Relaxed surfaces of Cr5Ge3 (I4/mcm)

Miller indices refer to the conventional cell with roughly a = 9.4 Å, c = 4.8 Å. A slab's termination, or an adsorbate's site, needn't be the most stable one. Unless it was free, the lattice is the bulk crystal's, which may come from another functional.

A (100) slab (20 Cr and 12 Ge atoms), relaxed in RPBE:
32
Lattice="4.831 0 0 0 9.506 0 0 0 24.1201" pbc="T T F"
Cr 2.416 0.776 7.444
Cr 0 8.73 7.444
Ge 0 1.706 7.988
Ge 2.416 7.8 7.988
Cr 2.416 2.502 8.994
Cr 0 7.004 8.994
Ge 1.208 4.753 9.378
Ge 3.623 4.753 9.378
Cr 1.208 0 9.723
Cr 3.623 0 9.723
Cr 0 2.56 10.405
Cr 2.416 6.946 10.405
Ge 2.416 1.565 11.285
Ge 0 7.941 11.285
Cr 2.416 4.059 11.801
Cr 0 5.447 11.801
Cr 0 0.694 12.319
Cr 2.416 8.812 12.319
Ge 0 3.188 12.835
Ge 2.416 6.318 12.835
Cr 2.416 2.193 13.715
Cr 0 7.313 13.715
Cr 1.208 4.753 14.397
Cr 3.623 4.753 14.397
Ge 1.208 0 14.742
Ge 3.623 0 14.742
Cr 0 2.251 15.126
Cr 2.416 7.255 15.126
Ge 2.416 3.047 16.132
Ge 0 6.459 16.132
Cr 0 3.977 16.676
Cr 2.416 5.529 16.676

A (100) slab with H added as an adsorbate (40 Cr, 24 Ge and 1 H atoms), relaxed in RPBE with the first 40 atoms held:
65
Lattice="-9.662 0 0 -4.831 -9.506 0 0 0 24.1201" pbc="T T F"
Cr -12.078 -8.73 6.194
Cr -7.247 -8.73 6.194
Cr -9.662 -0.776 6.194
Cr -4.831 -0.776 6.194
Ge -9.662 -7.8 6.738
Ge -4.831 -7.8 6.738
Ge -7.247 -1.706 6.738
Ge -2.416 -1.706 6.738
Cr -12.078 -7.004 7.744
Cr -7.247 -7.004 7.744
Cr -9.662 -2.502 7.744
Cr -4.831 -2.502 7.744
Ge -10.87 -4.753 8.128
Ge -8.454 -4.753 8.128
Ge -6.039 -4.753 8.128
Ge -3.623 -4.753 8.128
Cr -8.454 0 8.473
Cr -6.039 0 8.473
Cr -3.623 0 8.473
Cr -1.208 0 8.473
Cr -9.662 -6.946 9.155
Cr -4.831 -6.946 9.155
Cr -7.247 -2.56 9.155
Cr -2.416 -2.56 9.155
Ge -12.078 -7.941 10.035
Ge -7.247 -7.941 10.035
Ge -9.662 -1.565 10.035
Ge -4.831 -1.565 10.035
Cr -12.078 -5.447 10.551
Cr -7.247 -5.447 10.551
Cr -9.662 -4.059 10.551
Cr -4.831 -4.059 10.551
Cr -9.662 -8.812 11.069
Cr -4.831 -8.812 11.069
Cr -7.247 -0.694 11.069
Cr -2.416 -0.694 11.069
Ge -9.662 -6.318 11.585
Ge -4.831 -6.318 11.585
Ge -7.247 -3.188 11.585
Ge -2.416 -3.188 11.585
Cr -12.083 -7.331 12.441
Cr -4.826 -2.175 12.442
Cr -7.242 -7.311 12.482
Cr -9.667 -2.195 12.482
Cr -10.871 -4.753 13.148
Cr -6.037 -4.753 13.148
Cr -3.623 -4.753 13.143
Cr -8.454 -4.753 13.163
Ge -13.29 -9.505 13.489
Ge -6.039 0 13.482
Ge -3.619 -0.001 13.489
Ge -1.208 0 13.503
Cr -9.649 -7.256 13.872
Cr -4.826 -7.241 13.897
Cr -2.421 -2.265 13.897
Cr -7.259 -2.25 13.872
Ge -12.063 -6.489 14.813
Ge -4.845 -3.018 14.813
Ge -7.193 -6.436 14.901
Ge -9.715 -3.071 14.902
Cr -9.66 -5.558 15.43
Cr -7.249 -3.948 15.43
Cr -4.734 -5.411 15.529
Cr -2.513 -4.095 15.529
H -3.623 -4.753 16.807

A (100) slab with N added as an adsorbate (40 Cr, 24 Ge and 1 N atoms, net moment 0.6 μB), relaxed in RPBE with the first 40 atoms held:
65
Lattice="-9.662 0 0 -4.831 -9.506 0 0 0 24.1201" pbc="T T F"
Cr -12.078 -8.73 6.194
Cr -7.247 -8.73 6.194
Cr -9.662 -0.776 6.194
Cr -4.831 -0.776 6.194
Ge -9.662 -7.8 6.738
Ge -4.831 -7.8 6.738
Ge -7.247 -1.706 6.738
Ge -2.416 -1.706 6.738
Cr -12.078 -7.004 7.744
Cr -7.247 -7.004 7.744
Cr -9.662 -2.502 7.744
Cr -4.831 -2.502 7.744
Ge -10.87 -4.753 8.128
Ge -8.454 -4.753 8.128
Ge -6.039 -4.753 8.128
Ge -3.623 -4.753 8.128
Cr -8.454 0 8.473
Cr -6.039 0 8.473
Cr -3.623 0 8.473
Cr -1.208 0 8.473
Cr -9.662 -6.946 9.155
Cr -4.831 -6.946 9.155
Cr -7.247 -2.56 9.155
Cr -2.416 -2.56 9.155
Ge -12.078 -7.941 10.035
Ge -7.247 -7.941 10.035
Ge -9.662 -1.565 10.035
Ge -4.831 -1.565 10.035
Cr -12.078 -5.447 10.551
Cr -7.247 -5.447 10.551
Cr -9.662 -4.059 10.551
Cr -4.831 -4.059 10.551
Cr -9.662 -8.812 11.069
Cr -4.831 -8.812 11.069
Cr -7.247 -0.694 11.069
Cr -2.416 -0.694 11.069
Ge -9.662 -6.318 11.585
Ge -4.831 -6.318 11.585
Ge -7.247 -3.188 11.585
Ge -2.416 -3.188 11.585
Cr -12.076 -7.324 12.436
Cr -4.852 -2.216 12.411
Cr -7.247 -7.327 12.479
Cr -9.659 -2.204 12.463
Cr -10.855 -4.754 13.141
Cr -8.455 -4.744 13.149
Cr -6.008 -4.74 13.187
Cr -3.632 -4.734 13.182
Ge -13.291 -9.501 13.485
Ge -10.87 -9.5 13.466
Ge -3.623 -0.03 13.473
Ge -1.209 -0.02 13.516
Cr -9.633 -7.261 13.87
Cr -4.82 -7.258 13.873
Cr -2.422 -2.271 13.889
Cr -7.28 -2.238 13.877
Ge -12.059 -6.481 14.81
Ge -7.246 -6.46 14.888
Ge -9.732 -3.056 14.882
Ge -4.866 -2.873 14.918
Cr -9.684 -5.528 15.438
Cr -4.91 -5.414 15.438
Cr -7.324 -3.977 15.443
Cr -2.478 -4.016 15.457
N -3.943 -4.253 16.443

A (100) slab (40 Cr and 24 Ge atoms), relaxed in RPBE with the first 40 atoms held:
64
Lattice="-9.662 0 0 -4.831 -9.506 0 0 0 24.1201" pbc="T T F"
Cr -12.078 -8.73 6.194
Cr -7.247 -8.73 6.194
Cr -9.662 -0.776 6.194
Cr -4.831 -0.776 6.194
Ge -9.662 -7.8 6.738
Ge -4.831 -7.8 6.738
Ge -7.247 -1.706 6.738
Ge -2.416 -1.706 6.738
Cr -12.078 -7.004 7.744
Cr -7.247 -7.004 7.744
Cr -9.662 -2.502 7.744
Cr -4.831 -2.502 7.744
Ge -10.87 -4.753 8.128
Ge -8.454 -4.753 8.128
Ge -6.039 -4.753 8.128
Ge -3.623 -4.753 8.128
Cr -8.454 0 8.473
Cr -6.039 0 8.473
Cr -3.623 0 8.473
Cr -1.208 0 8.473
Cr -9.662 -6.946 9.155
Cr -4.831 -6.946 9.155
Cr -7.247 -2.56 9.155
Cr -2.416 -2.56 9.155
Ge -12.078 -7.941 10.035
Ge -7.247 -7.941 10.035
Ge -9.662 -1.565 10.035
Ge -4.831 -1.565 10.035
Cr -12.078 -5.447 10.551
Cr -7.247 -5.447 10.551
Cr -9.662 -4.059 10.551
Cr -4.831 -4.059 10.551
Cr -9.662 -8.812 11.069
Cr -4.831 -8.812 11.069
Cr -7.247 -0.694 11.069
Cr -2.416 -0.694 11.069
Ge -9.662 -6.318 11.585
Ge -4.831 -6.318 11.585
Ge -7.247 -3.188 11.585
Ge -2.416 -3.188 11.585
Cr -12.077 -7.316 12.466
Cr -7.246 -7.316 12.465
Cr -9.661 -2.191 12.464
Cr -4.83 -2.19 12.464
Cr -10.871 -4.753 13.149
Cr -8.455 -4.751 13.148
Cr -6.039 -4.753 13.149
Cr -3.624 -4.751 13.148
Ge -10.869 -9.505 13.496
Ge -8.454 -0.001 13.484
Ge -3.623 0 13.479
Ge -1.207 0 13.501
Cr -9.662 -7.253 13.877
Cr -4.831 -7.254 13.877
Cr -7.245 -2.25 13.875
Cr -2.415 -2.251 13.875
Ge -12.078 -6.457 14.882
Ge -7.247 -6.457 14.881
Ge -9.66 -3.047 14.88
Ge -4.83 -3.047 14.879
Cr -9.662 -5.528 15.426
Cr -4.831 -5.528 15.426
Cr -7.245 -3.976 15.425
Cr -2.415 -3.975 15.424
